Relaxed surfaces of CuHg2InSe4 (Cm)

Miller indices refer to the conventional cell with roughly a = 15.9 Å, b = 4.3 Å, c = 7.4 Å, beta = 117.8°. A slab's termination, or an adsorbate's site, needn't be the most stable one. Unless it was free, the lattice is the bulk crystal's, which may come from another functional.

A (010) slab with Hg4 beyond the crystal's formula (5 Cu, 14 Hg, 5 In and 20 Se atoms), relaxed in r2SCAN+rVV10:
44
Lattice="7.25 0 0 0.0401 13.9026 0 0 0 31.1253" pbc="T T F"
Hg 3.233 4.854 9.781
Hg 1.663 7.645 9.869
Se 0.268 11.599 10.998
Se 7.236 4.326 11.077
Se 4.863 0.709 11.272
Se 4.589 7.818 11.374
Hg 5.507 10.21 11.55
In 6.889 6.743 11.747
Hg 4.906 3.192 11.84
Cu 6.939 13.659 11.947
Hg 1.22 3.415 13.301
Hg 1.08 10.72 13.313
In 3.577 0.021 13.41
Cu 3.593 7.108 13.45
Se 3.705 11.306 13.352
Se 1.074 0.798 13.513
Se 3.54 4.691 13.453
Se 1.216 7.851 13.521
Cu 0.019 0.077 15.563
Se 4.93 0.836 15.563
Hg 4.583 3.488 15.563
Se 7.185 4.359 15.563
In 7.061 6.953 15.563
Se 4.583 7.767 15.563
Hg 4.936 10.389 15.563
Se 0.043 11.566 15.563
Se 1.074 0.798 17.612
Se 1.216 7.851 17.605
In 3.577 0.021 17.715
Se 3.54 4.691 17.672
Cu 3.593 7.108 17.675
Hg 1.22 3.415 17.824
Hg 1.08 10.72 17.812
Se 3.705 11.306 17.773
Cu 6.939 13.659 19.178
Hg 4.906 3.192 19.286
In 6.889 6.743 19.378
Hg 5.507 10.21 19.575
Se 4.589 7.818 19.751
Se 4.863 0.709 19.853
Se 7.236 4.326 20.048
Se 0.268 11.599 20.127
Hg 3.233 4.854 21.344
Hg 1.663 7.645 21.257

A (010) slab with Hg4 beyond the crystal's formula (5 Cu, 14 Hg, 5 In and 20 Se atoms), relaxed in r2SCAN+rVV10:
44
Lattice="7.25 0 0 0.0401 13.9026 0 0 0 26.929" pbc="T T F"
Hg 6.718 11.808 7.683
Hg 5.111 0.705 7.763
Se 3.725 4.657 8.903
Se 3.48 11.283 8.978
Se 1.106 7.667 9.173
Se 0.793 0.867 9.277
Hg 1.725 3.25 9.441
Hg 1.146 10.152 9.736
In 3.135 13.698 9.653
Cu 3.142 6.717 9.852
Hg 4.54 3.78 11.221
Se 7.167 4.361 11.246
Hg 4.716 10.373 11.201
In 7.072 6.978 11.312
Cu 7.049 0.164 11.358
Se 4.671 0.91 11.421
Se 4.569 7.757 11.416
Se 7.034 11.65 11.354
In 3.266 0.013 13.464
Se 0.788 0.827 13.464
Hg 1.131 3.453 13.464
Se 3.493 4.624 13.464
Cu 3.51 7.038 13.464
Se 1.173 7.797 13.464
Hg 0.832 10.454 13.464
Se 3.433 11.322 13.464
Se 4.671 0.91 15.508
Se 4.569 7.757 15.513
Cu 7.049 0.164 15.571
In 7.072 6.978 15.617
Se 7.034 11.65 15.575
Hg 4.54 3.78 15.708
Se 7.167 4.361 15.683
Hg 4.716 10.373 15.728
Cu 3.142 6.717 17.077
Hg 1.146 10.152 17.193
In 3.135 13.698 17.276
Hg 1.725 3.25 17.488
Se 0.793 0.867 17.652
Se 1.106 7.667 17.756
Se 3.725 4.657 18.026
Se 3.48 11.283 17.951
Hg 5.111 0.705 19.166
Hg 6.718 11.808 19.246

A (010) slab with Hg6 beyond the crystal's formula (5 Cu, 16 Hg, 5 In and 20 Se atoms), relaxed in r2SCAN+rVV10:
46
Lattice="7.25 0 0 0.0401 13.9026 0 0 0 31.1253" pbc="T T F"
Hg 2.997 10.751 9.64
Hg 3.177 4.92 9.795
Hg 1.461 8.234 9.96
Se 7.231 4.287 11.024
Se 0.12 11.579 11.057
Se 4.758 0.697 11.266
Se 4.583 7.705 11.387
Hg 5.318 10.173 11.504
In 6.948 6.737 11.646
Hg 4.906 3.202 11.802
Cu 6.823 13.662 11.977
Hg 1.174 3.394 13.275
Hg 0.977 10.565 13.319
Se 3.595 11.269 13.377
In 3.523 13.889 13.404
Se 0.988 0.775 13.518
Se 3.507 4.631 13.457
Cu 3.592 7.044 13.468
Se 1.212 7.772 13.536
Cu 7.189 0.037 15.563
Se 4.844 0.771 15.563
Hg 4.536 3.425 15.563
Se 7.142 4.3 15.563
In 7.016 6.888 15.563
Se 4.561 7.741 15.563
Hg 4.898 10.366 15.563
Se 7.243 11.529 15.563
Se 0.988 0.775 17.607
Se 1.212 7.772 17.589
Se 3.507 4.631 17.669
Cu 3.592 7.044 17.658
Se 3.595 11.269 17.748
In 3.523 13.889 17.722
Hg 0.977 10.565 17.806
Hg 1.174 3.394 17.85
Cu 6.823 13.662 19.148
Hg 4.906 3.202 19.324
In 6.948 6.737 19.48
Hg 5.318 10.173 19.622
Se 4.583 7.705 19.738
Se 4.758 0.697 19.859
Se 7.231 4.287 20.101
Se 0.12 11.579 20.068
Hg 1.461 8.234 21.165
Hg 3.177 4.92 21.331
Hg 2.997 10.751 21.485

A (311) slab (5 Cu, 10 Hg, 5 In and 20 Se atoms), relaxed in r2SCAN+rVV10 with the first 16 atoms held:
40
Lattice="8.3768 0 0 0.0332 10.0467 0 0 0 27.8222" pbc="T T F"
Hg 6.082 2.845 12.076
Hg 2.213 2.704 12.196
Se 8.207 8.456 12.701
Se 4.258 8.336 12.776
In 1.964 6.986 12.952
Cu 6.318 7.009 13.114
Se 8.304 2.548 13.624
Se 4.186 2.733 13.877
Hg 3.98 0.223 14.589
Hg 0.111 0.082 14.709
Se 6.105 5.834 15.214
Se 2.156 5.714 15.289
In 8.239 4.364 15.465
Cu 4.216 4.386 15.626
Se 6.235 9.973 16.137
Se 2.083 0.111 16.39
Hg 6.296 8.471 8.204
Se 0.365 8.413 8.338
Se 3.847 8.194 8.443
Hg 8.294 6.459 9.881
Hg 4.295 6.222 10.079
Se 6.306 0.977 10.232
Se 1.808 1.121 10.211
Cu 8.362 9.629 10.552
In 4.036 9.92 10.575
Se 2.032 5.232 11.018
Se 6.392 5.41 11.271
Hg 2.035 7.645 17.175
Hg 6.16 7.528 17.284
Se 0.104 2.949 17.736
Se 4.013 3.442 17.802
In 5.974 1.853 17.913
Cu 2.377 1.747 18.204
Hg 8.281 5.215 18.778
Se 4.062 7.113 18.89
Se 8.314 7.677 18.972
In 3.93 9.513 19.712
Cu 8.248 9.893 19.963
Se 6.099 0.74 20.283
Se 1.878 0.83 20.362

A (001) slab (4 Cu, 8 Hg, 4 In and 16 Se atoms), relaxed in r2SCAN+rVV10 with the first 12 atoms held:
32
Lattice="8.1067 0 0 -2.1722 8.1067 0 0 0 27.212" pbc="T T F"
Se 1.554 0.417 11.804
Se 0.468 4.47 11.804
Se 5.24 1.404 12.467
Se 4.154 5.457 12.467
Hg 6.18 3.828 12.771
Hg 5.094 7.881 12.771
Cu 3.192 0.855 13.606
Cu 2.106 4.909 13.606
Se 2.476 2.836 14.79
Se 1.39 6.889 14.79
Se 6.539 3.924 15.47
Se 5.453 7.978 15.47
Se 7.232 2.119 8.499
Se 6.225 5.88 8.497
Cu 5.647 8.054 8.557
Se 3.181 3.012 8.817
Se 2.113 7.077 8.841
Hg 5.022 1.346 9.77
Hg 3.936 5.371 9.768
In 1.069 2.455 10.122
In -0.017 6.513 10.122
Hg 0.368 2.259 16.211
Hg -0.674 6.354 16.324
In 4.268 3.428 16.53
In 3.186 7.349 16.55
Se 4.899 1.366 18.177
Se 3.437 5.29 18.216
Cu 5.582 5.929 18.596
Hg 2.487 1.265 18.665
Se 0.078 1.564 19.12
Hg 0.004 4.034 19.109
Se -0.407 6.457 19.15

A (710) slab (6 Cu, 12 Hg, 6 In and 24 Se atoms), relaxed in r2SCAN+rVV10 with the first 19 atoms held:
48
Lattice="7.25 0 0 -3.6049 16.2491 0 0 0 24.8744" pbc="T T F"
Cu 3.655 1.095 10.524
Hg 4.986 8.201 10.823
Se 3.559 10.493 10.76
Se 1.274 1.384 11.134
In 3.484 15.392 11.302
Hg 0.991 6.309 11.731
Se 0.015 8.729 11.938
Se 1.018 15.749 12.058
Cu 0.05 13.552 12.319
Hg 4.986 4.408 12.618
Se 3.559 6.7 12.556
Se -2.33 13.84 12.929
In 3.484 11.599 13.097
Hg 0.991 2.516 13.526
Se 0.015 4.936 13.734
Se 1.018 11.956 13.853
Cu 0.05 9.759 14.114
Hg 4.986 0.615 14.413
Se 3.559 2.907 14.351
Se -0.179 2.153 7.03
Se 1.34 8.794 7.338
Hg 1.87 0.946 7.589
Se 4.187 0.344 8.128
In -0.105 6.952 8.217
Se 4.618 7.143 8.394
Hg 0.563 14.262 8.929
Se 3.587 14.564 8.852
Cu 3.755 5.205 9.293
Se 1.332 5.091 9.386
In -0.21 2.896 9.467
Hg -2.376 12.541 9.649
Hg 1.146 9.566 9.735
Se 0.11 12.197 10.217
Se 4.612 3.285 10.302
Se 4.942 9.922 14.588
In 3.306 7.733 14.955
Se 0.09 0.916 15.444
Hg -2.101 14.848 15.497
Se 0.992 8.34 15.782
Cu 0.042 6.115 15.881
Hg 1.535 13.512 15.877
In 3.171 4.536 16.323
Hg 4.386 11.528 16.381
Se 0.146 15.569 16.488
Cu 0.471 2.819 16.576
Se 4.904 6.409 16.559
Se 3.672 13.561 17.489
Se 1.023 4.712 17.629

A (511) slab (6 Cu, 12 Hg, 6 In and 24 Se atoms), relaxed in r2SCAN+rVV10 with the first 18 atoms held:
48
Lattice="8.3768 0 0 2.1353 12.9156 0 0 0 26.1582" pbc="T T F"
Hg 1.909 6.664 11.079
Hg 6.417 6.502 11.169
Se 4.131 6.071 12.541
In 6.168 10.555 12.745
Se 8.39 6.204 12.824
Se 8.462 11.914 12.835
Se 4.035 12.046 12.785
Cu 2.145 10.545 12.907
Hg 8.184 3.603 13.034
Hg 4.315 3.441 13.124
Se 2.029 3.01 14.495
In 4.066 7.494 14.699
Se 1.933 8.985 14.739
Se 6.288 3.143 14.779
Se 6.36 8.853 14.789
Cu 8.42 7.484 14.862
Hg 6.082 0.542 14.989
Hg 2.213 0.38 15.079
Hg 6.342 12.782 8.201
Se 1.777 0.044 8.261
Se 8.756 12.446 8.525
Se 2.265 5.183 8.865
Se 6.123 5.168 8.867
In 8.39 4.166 9.454
Cu 4.197 4.019 9.592
Hg 3.837 10.782 9.578
Hg 8.339 10.097 9.819
Se 6.005 9.248 10.405
Cu 2.105 0.427 10.743
Se 4.017 2.038 10.849
Se 2.168 9.312 10.825
In 6.256 0.766 10.894
Se 8.555 2.011 10.936
Se 10.445 12.759 16.412
Se 8.171 5.708 16.5
Se 4.187 0.021 16.693
In 2.181 4.506 16.66
Se 4.249 6.001 16.833
Cu 6.049 4.392 16.858
Hg 2.456 10.1 17.25
Hg 6.211 10.519 17.775
Hg 8.38 7.77 17.863
In 8.184 1.904 17.973
Cu 4.138 1.975 18.016
Se 2.083 2.923 18.718
Se 4.312 9.221 18.693
Se 6.07 3.012 18.795
Se 8.595 9.988 18.851

A (001) slab (2 Cu, 4 Hg, 2 In and 8 Se atoms), relaxed in r2SCAN+rVV10 with the first 6 atoms held:
16
Lattice="4.1963 0 0 2.0982 7.8305 0 0 0 26.377" pbc="T T F"
Se 4.196 1.609 11.804
Se 4.196 5.425 12.467
Hg 2.098 6.96 12.771
Cu 4.196 3.304 13.606
Se 2.098 3.125 14.79
Se 2.098 7.332 15.47
Cu 0 0 8.008
Se 4.196 7.429 8.603
Se 2.098 3.806 8.709
Hg 4.196 4.879 9.942
In 2.098 1.691 10.173
Hg 2.098 0.974 16.37
In 2.098 4.995 16.58
Se 4.196 4.987 18.185
Hg 4.196 2.458 18.733
Se 2.098 0.962 19

A (100) slab (4 Cu, 8 Hg, 4 In and 16 Se atoms), relaxed in r2SCAN+rVV10 with the first 12 atoms held:
32
Lattice="7.25 0 0 0 8.3927 0 0 0 28.2426" pbc="T T F"
Se 4.92 0 11.486
Se 1.018 2.098 11.515
Se 4.92 4.196 11.486
Se 1.018 6.294 11.515
Hg 4.636 0 14.133
Hg 1.381 2.098 14.121
Hg 4.636 4.196 14.133
Hg 1.381 6.294 14.121
Se 7.204 0 15.045
Se 7.204 4.196 15.045
Se 3.66 2.098 15.355
Se 3.66 6.294 15.355
Hg 4.507 0 7.969
Hg 1.11 2.312 7.991
Hg 1.11 6.081 7.991
Se 3.696 2.408 8.102
Se 3.696 5.985 8.102
Se 7.163 0 8.234
Se 6.693 4.196 8.213
Cu 0.102 0 10.65
Cu 0.055 4.196 10.568
In 3.484 2.122 10.731
In 3.484 6.27 10.731
In 7.198 0 17.665
In 7.104 4.196 17.7
Cu 3.605 2.123 17.766
Cu 3.605 6.269 17.766
Se 4.594 0 18.336
Se 4.61 4.196 18.481
Se 1.23 2.106 18.553
Se 1.23 6.286 18.553
Hg 6.189 0 20.845

A (511) slab (6 Cu, 12 Hg, 6 In and 24 Se atoms), relaxed in r2SCAN+rVV10 with the first 16 atoms held:
48
Lattice="8.3768 0 0 2.1353 12.9156 0 0 0 24.697" pbc="T T F"
Se 6.233 9.132 11.079
In 6.135 0.7 11.283
Se 4.001 2.191 11.323
Cu 2.112 0.691 11.446
Se 8.429 2.059 11.373
Se 2.115 9.265 11.363
Hg 1.909 6.664 11.573
Hg 6.417 6.502 11.663
Se 4.131 6.071 13.034
In 6.168 10.555 13.238
Se 8.39 6.204 13.318
Se 8.462 11.914 13.328
Se 4.035 12.046 13.278
Cu 2.145 10.545 13.401
Hg 8.184 3.603 13.528
Hg 4.315 3.441 13.618
Se 4.114 2.55 7.112
Se 8.568 2.493 7.073
Se 4.444 8.15 7.516
Se 8.306 8.24 7.567
Hg 6.384 1.357 7.658
Hg 2.572 0.909 8.161
In 2.168 7.222 8.181
Cu 6.411 7.087 8.306
Se 7.627 12.27 9.172
Cu 4.259 3.501 9.272
In 8.327 3.745 9.261
Hg 4.228 9.943 9.404
Se 6.124 5.076 9.493
Se 2.274 4.988 9.562
Se 3.34 12.315 9.579
Hg 8.651 9.91 9.661
Se 2.019 3.01 15.047
Se 1.914 8.738 15.081
In 4.169 7.38 15.234
Se 6.267 3.154 15.305
Se 6.474 8.747 15.266
Cu 8.431 7.126 15.516
Hg 2.045 0.336 15.648
Hg 6.214 0.526 15.608
Hg 2.073 10.744 16.488
In 1.814 4.99 16.644
Hg 6.282 10.774 16.69
Cu 6.187 5.019 16.755
Se 8.297 0.103 17.354
Se 4.135 0.177 17.406
Se 4.125 5.997 17.408
Se 8.104 6.056 17.595

A (311) slab (5 Cu, 10 Hg, 5 In and 20 Se atoms), relaxed in r2SCAN+rVV10 with the first 16 atoms held:
40
Lattice="8.3768 0 0 0.0332 10.0467 0 0 0 27.0243" pbc="T T F"
Se 4.131 7.792 11.231
Se 8.39 7.978 11.484
Hg 8.184 5.468 12.196
Hg 4.315 5.326 12.316
Se 1.899 1.032 12.821
Se 6.327 0.912 12.896
In 4.066 9.608 13.072
Cu 0.043 9.631 13.234
Se 2.029 5.17 13.744
Se 6.288 5.356 13.997
Hg 6.082 2.845 14.709
Hg 2.213 2.704 14.829
Se 8.207 8.456 15.334
Se 4.258 8.336 15.409
In 1.964 6.986 15.585
Cu 6.318 7.009 15.746
Se 2.255 6.149 7.88
Se 6.098 6.204 7.905
Hg 4.038 0.528 8.428
Se 6.499 0.522 8.546
Se 1.617 0.568 8.63
In 8.361 5.315 8.654
Cu 4.195 5.192 8.85
Hg 1.905 8.151 9.608
Hg 6.392 8.094 9.784
Se 4.006 3.467 10.435
Se 0.16 3.458 10.488
Cu 2.102 1.88 10.571
In 6.246 2.165 10.589
Se 8.279 2.396 16.232
Se 4.178 2.393 16.496
Cu 3.594 4.469 17.276
In 8.184 4.643 17.318
Hg 0.669 9.772 17.363
Se 5.816 5.569 17.792
Se 1.935 5.931 17.994
Hg 6.227 7.941 18.482
Hg 3.964 0.466 18.925
Se 6.424 0.218 19.194
Se 1.582 0.537 19.491
